Relaxed point defects in SrSi7P10 (P1)

Each is one defect in a periodic cell, named by the atoms that it adds and removes. Nearby atoms may have rearranged, and its site needn't be the most stable one. Unless it was free, the lattice is the bulk crystal's, which may come from another functional.

One interstitial P atom (P31Si21Sr3, charge -2, atomic moments summing to 0.4 μB), relaxed in r2SCAN:
55
Lattice="-2.7668 -5.0128 -7.5848 -7.4803 -2.8025 7.5974 -8.305 7.8083 0.0018" pbc="T T T"
Si -5.939 -2.606 -6.265
P -8.079 -2.427 -5.645
P -4.771 -4.054 -4.938
Si -8.011 1.824 -4.775
Si -11.013 0.15 -4.163
P -10.133 2.209 -4.086
Si -7.914 -1.464 -3.625
P -6.755 0.449 -3.468
P -13.108 0.445 -3.362
Si -11.011 -3.106 -2.915
Si -4.849 -3.106 -2.899
P -3.776 -1.14 -2.809
P -9.954 -1.138 -2.675
P -9.108 5.061 -2.127
Si -7.908 -4.791 -1.986
P -6.906 -2.708 -2.041
Si -10.064 3.012 -1.941
P -10.148 -4.734 -1.634
P -12.266 3.276 -1.369
P -6.136 3.288 -1.274
P -15.378 1.474 -0.664
P -3.128 1.465 -0.66
P -9.287 1.423 -0.617
Sr -6.173 0.105 -0.182
Sr -12.445 0.062 -0.056
Sr -8.304 7.587 0.13
P -9.669 -1.659 0.246
Si -10.279 -3.785 0.386
P -3.224 -1.425 0.608
P -15.575 -1.448 0.684
Si -12.334 4.343 0.667
Si -6.129 4.325 0.723
P -12.415 -3.444 1.123
P -6.23 -3.279 1.334
Si -15.495 2.446 1.299
Si -9.315 2.487 1.298
P -8.314 4.546 1.275
P -9.347 -5.358 1.803
P -11.47 2.643 1.895
P -9.703 -2.245 2.298
P -8.187 1.035 2.622
Si -3.151 -0.972 2.748
P -14.354 0.976 2.673
Si -11.976 -2.541 3.177
Si -6.141 -2.662 3.528
P -5.228 -0.596 3.467
P -11.55 -0.288 3.635
Si -9.306 -0.633 3.695
Si -9.235 -4.198 3.768
Si -11.368 3.468 3.986
P -8.041 -2.48 4.717
Si -14.508 1.861 4.753
P -13.384 3.795 4.947
P -10.293 2.337 5.605
Si -11.45 0.335 5.768

One interstitial Si atom (P30Si22Sr3, charge +2), loosely relaxed in r2SCAN:
55
Lattice="-2.7668 -5.0128 -7.5848 -7.4803 -2.8025 7.5974 -8.305 7.8083 0.0018" pbc="T T T"
Si -5.817 -2.469 -6.337
P -7.967 -2.355 -5.72
P -4.75 -3.991 -4.976
Si -8.092 1.879 -4.85
Si -11.063 0.221 -4.199
Si -4.82 0.208 -4.234
P -10.167 2.27 -4.116
Si -7.879 -1.466 -3.672
P -13.156 0.468 -3.391
P -6.905 0.527 -3.409
Si -4.855 -3.135 -2.902
Si -11.111 -3.075 -2.817
P -9.953 -1.12 -2.745
P -3.873 -1.123 -2.696
Si -8.003 -4.705 -2.059
P -6.912 -2.704 -2.068
Si -10.104 3.068 -1.993
P -9.069 5.102 -2.026
P -10.156 -4.499 -1.396
P -12.28 3.218 -1.38
P -6.068 3.267 -1.427
P -15.688 1.535 -0.668
P -3.026 1.535 -0.695
P -8.919 1.625 -0.678
Si -10.289 -0.205 -0.613
Sr -13.233 -0.014 -0.123
Sr -5.866 0.014 -0.052
Si -10.136 -3.491 0.643
P -3.132 -1.474 0.598
P -15.793 -1.414 0.625
Si -12.243 4.289 0.638
Si -6.115 4.294 0.621
P -8.969 -1.557 0.69
P -6.12 -3.311 1.22
P -12.323 -3.195 1.2
Si -15.522 2.515 1.299
P -8.283 4.481 1.268
Si -9.284 2.467 1.378
P -11.465 2.54 1.843
P -9.347 -5.136 1.947
P -14.425 1.012 2.639
Si -3.154 -0.921 2.714
P -8.115 1.05 2.71
Si -9.289 -0.879 2.818
Si -6.127 -2.633 3.361
P -5.262 -0.551 3.39
P -11.419 -0.521 3.413
Si -11.418 3.493 3.883
Si -9.297 -4.253 4.007
P -8.193 -2.303 4.241
Si -14.501 1.892 4.699
P -13.433 3.854 4.86
P -10.402 2.349 5.535
Si -11.363 0.272 5.58
Sr -7.574 -2.704 7.57
